Relaxed structures: amorphous La64Si20Hf16 oxide

A learned potential made each cell by melting and quenching, and DFT then relaxed it at 0 K.

A cell of the glass, with its volume free (Hf6La24O62Si7), relaxed in r2SCAN+rVV10:
99
Lattice="11.454 0 0 0 11.454 0 0 0 11.454" pbc="T T T"
Si 10.423 0.904 0.047
O 10.865 10.694 0.025
La 6.984 9.322 0.332
O 4.038 6.044 0.829
O 7.037 6.934 0.782
O 6.222 0.025 1.103
La 3.816 10.82 1.117
La 3.811 3.465 1.274
O 10.536 1.614 1.466
O 6.196 4.184 1.468
O 8.902 4.374 1.469
O 1.231 6.079 1.729
La 0.126 8.232 1.659
La 11.359 3.811 1.846
O 2.566 8.589 1.802
Si 7.588 3.9 2.274
O 9.857 6.947 2.296
O 2.083 0.177 2.6
Hf 3.002 6.589 2.602
O 4.263 1.671 2.829
O 7.687 2.372 2.78
O 1.816 2.772 3.001
O 6.706 9.278 2.971
La 7.694 7.134 3.053
La 6.574 0.391 3.317
Si 2.723 1.462 3.379
O 3.489 4.789 3.444
O 4.777 7.168 3.558
O 11.316 9.504 3.569
O 4.381 10.454 3.636
O 7.552 4.752 3.723
O 10.969 4.444 4.167
O 1.869 7.258 4.231
La 2.024 9.925 4.188
O 8.887 0.459 4.322
O 9.004 8.612 4.48
Hf 5.286 8.906 4.506
La 9.127 2.806 4.803
La 5.345 5.118 4.805
La 10.862 6.838 4.76
Hf 9.975 10.391 4.838
O 2.725 1.303 5.005
La 1.556 3.822 5.307
O 6.617 7.202 5.39
O 6.53 2.401 5.609
O 3.599 8.868 5.77
O 0.141 11.216 5.784
O 11.252 2.402 5.943
O 6.335 9.896 5.954
Hf 2.448 7.198 6.242
O 3.528 5.494 6.259
O 0.741 8.453 6.313
Hf 7.94 8.559 6.255
O 0.852 5.835 6.508
La 4.533 1.088 6.606
O 9.377 7.02 6.642
O 9.207 10.063 6.677
Si 11.372 1.041 6.82
Si 6.882 3.031 7.089
O 8.438 3.563 7.103
O 5.993 4.423 7.212
O 1.264 0.922 7.699
La 1.798 10.095 7.656
O 10.053 1.032 7.768
O 3.524 2.648 7.805
La 7.704 5.935 8.097
O 3.904 11.033 8.117
O 6.533 1.955 8.235
O 2.725 7.875 8.215
O 7.402 8.336 8.186
La 11.315 7.104 8.307
La 3.861 4.763 8.542
La 5.268 9.199 8.605
O 0.821 3.614 8.906
O 11.226 9.767 8.916
O 9.812 5.629 8.994
La 8.915 10.532 8.981
La 9.985 3.042 9.113
O 5.18 6.587 9.591
La 2.266 1.588 9.702
O 6.713 10.741 9.734
O 1.739 5.826 9.806
O 7.548 4.987 10.248
Si 1.026 4.458 10.293
O 1.89 10.508 10.328
O 11.441 1.555 10.417
Si 0.391 9.887 10.42
O 4.902 3.877 10.52
La 6.296 1.48 10.62
O 8.954 1.036 10.711
O 8.906 8.615 10.748
La 2.962 7.621 10.828
O 0.54 8.297 10.81
O 11.047 4.587 11.05
O 4.71 9.166 10.979
Hf 5.86 5.557 11.212
O 4.02 1.294 11.286
O 1.959 3.566 11.289
La 9.231 6.254 11.327

A cell of the glass, with its volume free (Hf6La24O64Si8), relaxed in r2SCAN+rVV10:
102
Lattice="11.4273 0 0 0 11.4273 0 0 0 11.4273" pbc="T T T"
Si 5.353 6.177 0.03
La 6.571 2.881 0.176
O 4.877 4.635 0.244
O 9.604 8.194 0.158
O 5.399 0.653 0.545
O 6.872 6.455 0.507
Si 4.682 10.6 0.558
O 2.67 3.068 0.733
O 0.695 8.964 0.678
O 9.157 3.662 1.112
O 4.319 6.869 1.145
O 0.806 1.179 1.207
Hf 3.065 5.008 1.353
O 7.49 9.903 1.827
La 9.944 1.562 1.907
Si 1.821 2.28 1.877
La 1.766 10.675 2.021
O 4.513 10.139 2.122
O 1.959 6.315 2.434
La 11.186 7.363 2.437
La 6.047 8.085 2.418
O 6.429 2.928 2.534
O 0.933 3.38 2.658
O 2.813 1.356 2.781
O 10.697 10.317 2.757
La 5.988 0.598 3.049
O 3.831 4.419 3.163
O 8.949 7.806 3.215
O 8.316 0.533 3.317
La 8.539 5.134 3.359
Hf 8.84 9.849 3.393
O 6.331 5.89 3.642
O 9.548 3.054 3.679
O 10.945 5.504 4.086
Hf 5.575 3.873 4.173
O 6.761 9.579 4.236
O 2.581 10.377 4.228
O 4.201 8.05 4.391
O 0.517 8.093 4.422
Hf 11.386 3.533 4.5
La 2.654 5.853 4.624
O 11.406 1.444 4.719
O 5.14 1.97 4.785
Si 3.53 9.365 5.052
La 2.868 1.586 5.247
La 0.271 10.399 5.212
O 7.388 3.867 5.277
O 9.334 10.325 5.313
La 8.944 1.585 5.46
O 1.705 3.738 5.509
O 8.607 6.162 5.678
Si 6.345 10.11 5.69
O 4.71 10.377 5.666
O 4.635 4.882 5.755
La 6.254 6.709 5.897
O 7.032 0.082 6.074
La 10.768 6.975 6.108
O 10.302 3.613 6.322
O 2.575 8.895 6.32
O 1.508 0.259 6.766
O 6.702 9.002 6.806
Hf 8.494 4.575 7.023
O 11.019 9.158 7.163
O 1.678 6.555 7.257
O 4.296 7.147 7.303
O 3.623 2.311 7.357
Si 2.797 7.711 7.45
La 5.742 1.397 7.661
La 0.782 2.362 7.73
O 8.01 2.632 7.679
La 8.918 10.069 7.685
O 10.144 0.837 7.912
O 6.922 5.541 7.869
O 9.808 5.77 8.134
La 4.225 4.576 8.211
La 1.104 10.358 8.642
O 2.814 8.541 8.856
La 5.344 9.082 8.864
O 4.606 11.233 8.877
O 7.67 0.206 9.021
O 2.137 3.901 8.959
Hf 8.955 1.752 9.238
O 7.728 8.722 9.315
O 1.38 0.988 9.436
O 5.316 2.835 9.539
La 0.528 5.484 9.459
La 8.246 6.566 9.879
O 0.386 7.868 9.885
O 4.983 6.755 10
O 10.557 3.05 10.069
O 8.192 3.9 10.134
O 10.505 10.157 10.133
La 3.34 1.607 10.18
Si 10.941 8.785 10.914
Si 9.591 4.004 11.017
O 10.172 5.513 11.033
O 2.132 5.835 11.139
La 2.695 7.97 11.136
La 8.074 10.275 11.112
O 5.534 9.434 11.236
O 8.606 1.229 11.288
O 3.138 10.648 11.409

A cell of the glass, with its volume free (Hf6La24O62Si7), relaxed in r2SCAN+rVV10:
99
Lattice="11.5281 0 0 0 11.5281 0 0 0 11.5281" pbc="T T T"
O 7.839 10.928 0.124
O 3.695 3.11 0.322
La 1.81 1.801 0.509
La 3.7 9.767 0.549
La 2.76 5.749 0.665
O 0.2 6.609 0.713
La 5.4 1.498 0.759
La 7.119 5.785 0.871
La 10.489 4.481 1.287
O 3.407 0.384 1.491
O 10.937 11.362 1.49
O 1.227 3.998 1.575
Si 7.413 10.812 1.68
O 6.289 3.604 1.757
O 1.656 9.413 1.775
O 5.798 10.444 1.761
O 10.009 2.308 2.092
La 10.704 9.161 2.179
O 7.496 0.821 2.261
O 8.204 9.709 2.563
O 4.057 4.95 2.749
O 8.745 5.075 2.778
O 3.705 8.099 2.884
Si 5.213 3.793 2.96
O 6.646 6.883 3.046
O 1.294 1.491 3.107
Si 2.198 8.708 3.135
Hf 10.961 0.887 3.228
O 4.419 2.396 3.178
O 1.039 7.611 3.471
La 8.063 2.673 3.587
La 2.084 3.637 3.692
La 3.339 0.396 3.846
La 6.029 9.155 3.787
O 10.54 10.665 4.131
O 6.208 4.115 4.216
O 2.314 9.811 4.328
Hf 8.071 6.312 4.355
O 9.909 7.301 4.426
O 0.257 4.795 4.479
La 4.349 6.35 4.736
O 10.223 2.137 4.787
O 5.169 11.063 4.99
Hf 0.298 6.839 5.23
O 7.589 8.277 5.309
O 3.82 4.25 5.537
O 8.736 4.639 5.585
O 2.522 1.979 5.701
Hf 10.541 3.883 5.8
O 6.543 6.09 5.814
La 9.588 9.334 5.849
O 2.269 6.805 5.862
O 4.872 8.359 5.91
O 7.459 1.857 6.104
O 0.057 8.4 6.456
Si 3.381 3.071 6.55
La 2.732 9.306 6.633
La 6.544 3.926 6.661
O 11.152 5.634 6.878
La 5.885 0.216 6.975
Hf 6.429 7.724 7.087
O 4.728 2.489 7.286
O 7.902 10.562 7.273
La 9.415 0.834 7.498
O 10.689 2.966 7.536
O 0.169 11.298 7.576
O 2.451 3.724 7.718
O 8.34 7.645 7.975
O 3.611 11.185 7.963
La 1.67 6.154 8.247
O 5.329 6.236 8.185
La 1.081 1.756 8.321
O 2.123 8.347 8.492
La 9.437 5.787 8.562
O 5.823 8.831 8.686
O 7.673 4.253 8.833
O 8.369 1.72 9.313
La 0.291 9.68 9.31
Si 3.483 0.019 9.549
O 9.783 10.875 9.497
O 11.268 7.05 9.554
O 3.051 1.6 9.691
La 4.23 3.755 9.679
La 7.916 9.499 9.761
Si 7.721 3.062 9.962
Hf 5.194 7.257 9.973
O 2.359 5.104 10.134
O 2.206 10.79 10.285
O 0.11 1.84 10.436
O 6.208 2.652 10.364
O 4.814 11.261 10.432
O 3.587 7.749 11.007
O 6.792 7.737 11.045
O 5.182 5.536 11.075
O 9.411 6.126 11.121
Si 10.71 7.14 11.102
La 9.659 1.013 11.347
O 8.629 3.457 11.263
O 10.297 8.698 11.326

A cell of the glass, with its volume free (Hf6La24O64Si8), relaxed in r2SCAN+rVV10:
102
Lattice="11.5295 0 0 0 11.5295 0 0 0 11.5295" pbc="T T T"
O 3.356 6.122 0.065
Si 3.154 1.801 0.236
Si 8.528 3.297 0.326
O 6.908 3.351 0.303
O 0.268 6.534 0.258
O 7.536 9.45 0.273
O 1.733 1.033 0.403
La 5.217 9.088 0.434
La 5.366 5.022 0.626
O 10.141 10.646 0.575
La 6.214 1.145 1.043
O 2.586 9.308 0.988
O 0.244 3.531 1.322
La 10.908 1.198 1.421
O 9.427 7.853 1.365
La 0.134 8.847 1.492
O 3.941 1.847 1.664
O 9.013 3.088 1.908
Hf 8.658 9.802 1.92
O 5.193 10.846 1.938
O 5.411 7.393 2.001
O 8.17 0.328 2.236
O 2.514 4.557 2.234
La 9.772 5.544 2.276
O 7.337 5.708 2.262
La 2.957 6.968 2.354
La 2.868 11.212 2.568
Si 1.163 3.785 2.658
O 0.587 11.043 2.655
O 6.319 2.22 3.119
Si 6.191 6.469 3.125
O 0.832 7.384 3.125
O 7.368 9.341 3.32
O 1.529 2.391 3.415
O 4.897 5.413 3.375
O 10.118 9.583 3.443
Hf 8.25 1.933 3.603
O 0.158 4.648 3.625
O 3.742 9.128 3.679
O 10.242 1.078 3.92
La 4.142 2.993 3.862
La 5.851 10.71 4.34
O 3.946 0.668 4.423
O 9.103 3.505 4.544
O 9.331 6.285 4.499
O 6.543 7.093 4.579
Hf 11.325 10.941 4.553
La 8.704 8.499 5.068
Si 3.051 9.057 5.149
O 1.692 10.008 5.111
La 11.382 2.872 5.286
La 0.505 6.457 5.301
O 7.565 1.231 5.397
O 2.494 4.5 5.538
O 2.764 7.504 5.533
O 6.54 4.414 5.695
Hf 8.553 4.897 5.759
La 4.82 6.067 5.92
O 0.549 0.721 6.009
O 9.998 10.413 6.031
O 4.135 9.793 6.159
O 7.302 10.135 6.217
O 4.106 2.622 6.401
O 10.696 7.844 6.419
La 2.88 0.391 6.543
O 10.538 4.807 6.535
Hf 8.702 0.284 6.773
Si 2.915 3.678 6.897
O 9.941 2.009 7.097
O 1.667 2.703 7.344
La 6.403 2.751 7.434
O 5.391 7.367 7.674
O 8.114 4.397 7.769
O 3.665 4.742 7.886
La 5.949 9.565 8.047
O 7.416 0.584 8.205
Hf 0.051 1.306 8.161
La 10.651 9.144 8.169
O 4.47 0.079 8.321
O 1.343 11.308 8.476
O 10.114 11.438 8.559
La 10.074 4.388 8.812
O 8.404 9.078 9.063
O 1.315 6.173 9.382
La 3.883 6.718 9.365
O 10.321 6.861 9.526
Si 5.128 0.723 9.641
O 5.63 2.225 9.554
O 0.033 2.725 9.562
O 4.058 9.006 9.803
Si 0.255 7.063 10.245
O 0.564 8.673 10.201
La 2.287 10.367 10.318
La 8.528 11.23 10.252
O 6.114 11.156 10.362
O 6.035 6.701 10.73
La 8.276 7.363 10.795
O 3.961 0.669 10.858
O 9.025 1.914 11.147
O 3.368 3.231 11.09
La 1.493 4.447 11.081
O 9.144 4.705 11.29

A cell of the glass, with its volume free (Hf6La24O62Si7), relaxed in r2SCAN+rVV10:
99
Lattice="11.4736 0 0 0 11.4736 0 0 0 11.4736" pbc="T T T"
La 5.223 8.612 0
La 2.502 2.167 0.287
O 6.811 3.697 0.683
O 6.27 10.713 0.747
O 10.058 3.931 0.777
O 3.623 4.411 1.113
O 3.027 10.418 1.089
O 8.696 1.023 1.216
La 7.962 5.737 1.24
Hf 2.261 5.94 1.218
Hf 1.093 10.254 1.165
O 10.973 8.819 1.415
La 8.554 10.169 1.597
O 7.217 8.075 1.882
O 1.024 4.356 1.968
Si 10.89 4.351 2.15
O 10.244 5.808 2.43
O 3.171 1.702 2.549
O 0.07 0.129 2.565
La 4.621 11.193 2.563
O 2.105 7.108 2.75
La 8.252 2.627 2.924
La 4.8 3.465 2.905
O 4.797 8.665 2.873
O 6.182 1.506 3.093
O 7.04 4.612 3.202
Si 6.377 8.508 3.238
O 10.568 3.219 3.275
La 11.288 7.511 3.629
O 6.953 10.027 3.644
O 1.104 9.614 3.736
O 9.898 9.788 3.785
Si 11.295 10.631 3.857
La 1.256 2.32 4.066
O 3 3.909 4.274
O 6.695 7.517 4.453
La 3.122 8.333 4.78
O 3.749 10.748 4.826
O 9.398 6.625 5.017
O 11.254 0.123 5.187
La 6.808 0.524 5.322
O 7.819 2.662 5.437
La 7.484 5.353 5.361
O 1.519 6.665 5.528
La 8.412 8.812 5.654
O 4.282 6.084 5.797
O 4.797 1.445 5.945
Hf 2.56 4.916 5.864
Si 3.508 0.405 5.971
O 2.148 1.263 5.953
O 0.702 4.066 5.983
O 10.96 8.521 6.129
O 8.952 11.31 6.508
Si 10.511 0.237 6.65
La 10.846 6.061 6.799
O 6.602 10.14 6.769
O 4.396 8.355 6.952
O 6.484 6.637 7.093
Si 4.883 6.805 7.146
O 10.689 1.679 7.288
O 8.815 5.109 7.411
O 3.081 3.88 7.497
Si 0.104 9.018 7.519
O 3.659 11.203 7.474
O 1.717 9.036 7.572
O 8.78 8.396 7.833
O 11.129 10.623 7.781
La 8.474 2.847 7.925
La 1.005 3.003 8.145
Hf 5.158 9.9 8.18
La 4.544 2.111 8.331
O 4.326 6.261 8.577
O 0.634 5.419 8.768
O 11.21 8.085 8.831
La 8.232 10.428 8.867
O 5.969 0.179 9.014
O 6.415 3.412 8.981
La 7.779 6.786 9.018
O 2.433 1.559 9.301
La 1.966 10.828 9.282
O 10.094 3.517 9.448
La 2.312 7.323 9.362
O 6.445 8.871 9.412
O 8.632 1.138 9.737
O 3.765 9.364 9.659
Hf 11.084 4.939 10.444
La 5.111 4.732 10.64
O 9.615 6.443 10.745
O 4.558 2.336 10.844
O 0.893 3.425 10.76
O 9.279 9.484 10.845
Hf 10.778 8.172 10.95
O 1.094 9.186 10.854
La 6.67 1.424 11.144
La 10.324 1.739 11.137
O 6.526 6.493 11.077
O 0.766 0.327 11.398
O 0.771 6.463 11.365
O 3.523 6.818 11.353

A cell of the glass, with its volume free (Hf6La24O64Si8), relaxed in r2SCAN+rVV10:
102
Lattice="11.636 0 0 0 11.636 0 0 0 11.636" pbc="T T T"
O 6.064 2.942 0.093
La 11.632 9.272 0.133
O 2.315 3.679 0.188
O 9.467 8.597 0.165
O 1.58 6.857 0.252
O 8.845 1.748 0.436
La 0.214 4.841 0.39
La 4.513 4.707 0.598
O 6.298 0.041 0.71
O 1.511 11.272 0.729
O 6.885 5.714 0.829
O 0.031 2.151 1.22
O 6.742 8.533 1.17
La 4.468 8.909 1.328
La 8.471 10.352 1.361
O 9.86 4.29 1.572
Hf 6.012 1.785 1.791
Hf 9.877 2.206 2.107
O 4.29 2.707 2.077
O 4.141 6.622 2.065
Si 2.167 10.784 2.121
O 3.768 11.08 2.229
O 1.993 9.165 2.293
La 2.008 2.497 2.412
O 10.596 9.568 2.369
O 11.46 6.964 2.473
O 7.703 2.803 2.69
La 6.776 6.756 2.822
O 1.109 4.674 2.853
O 9.512 0.479 3.097
Si 10.535 8.137 3.152
La 2.169 6.773 3.309
O 9.135 7.318 3.283
O 1.575 0.034 3.392
Hf 10.495 5.133 3.355
O 5.334 8.767 3.641
O 5.877 1.016 3.669
O 6.031 4.58 3.71
O 7.734 10.078 3.707
O 10.749 3.179 3.845
Si 7.438 3.806 3.978
O 8.543 4.99 4.107
La 11.159 10.983 4.312
Si 6.528 9.37 4.544
La 4.03 0.029 4.594
O 10.937 8.627 4.664
La 7.774 0.533 5.045
O 2.936 2.341 5.048
O 11.151 5.823 5.093
O 2.937 5.737 5.344
O 7.366 2.959 5.362
La 4.631 4.038 5.541
O 7.181 8.238 5.528
O 5.965 10.547 5.547
La 0.899 3.975 5.682
La 9.256 7.115 5.846
O 10.076 1.089 5.89
O 0.857 1.555 6.69
O 11.416 10.756 6.819
O 3.286 11.49 6.853
Si 11.156 0.722 7.07
O 4.819 2.327 7.11
Hf 2.859 1.753 7.202
La 9.031 3.034 7.176
O 10.958 4.085 7.3
O 5.688 5.52 7.274
O 8.406 5.375 7.418
O 1.859 8.493 7.386
O 7.973 11.562 7.423
O 2.47 3.844 7.547
La 3.54 6.825 7.646
O 10.313 7.952 7.708
La 6.737 9.609 7.708
O 4.646 8.788 7.792
Hf 0.225 9.186 8.069
Si 7.018 5.869 8.181
O 10.599 1.117 8.534
O 7.297 7.455 8.491
La 10.823 5.815 8.773
La 3.271 10.244 8.915
O 8.059 2.664 9.227
La 5.667 2.837 9.221
O 2.612 1.72 9.255
O 1.691 5.779 9.391
O 0.956 10.461 9.475
Hf 2.25 3.731 9.631
O 6.878 5.163 9.634
O 5.827 0.479 9.677
La 8.63 0.459 9.73
O 0.402 7.878 9.801
O 4.111 4.426 9.94
O 3.144 7.919 9.963
O 0.258 3.523 10.095
Si 1.799 7.136 10.317
O 7.266 10.117 10.421
La 0.402 1.039 10.679
O 9.754 5.705 10.692
La 7.8 7.438 10.944
O 4.612 10.134 10.935
Si 5.947 11.024 10.861
O 10.329 11.171 11.194
La 8.217 3.984 11.378
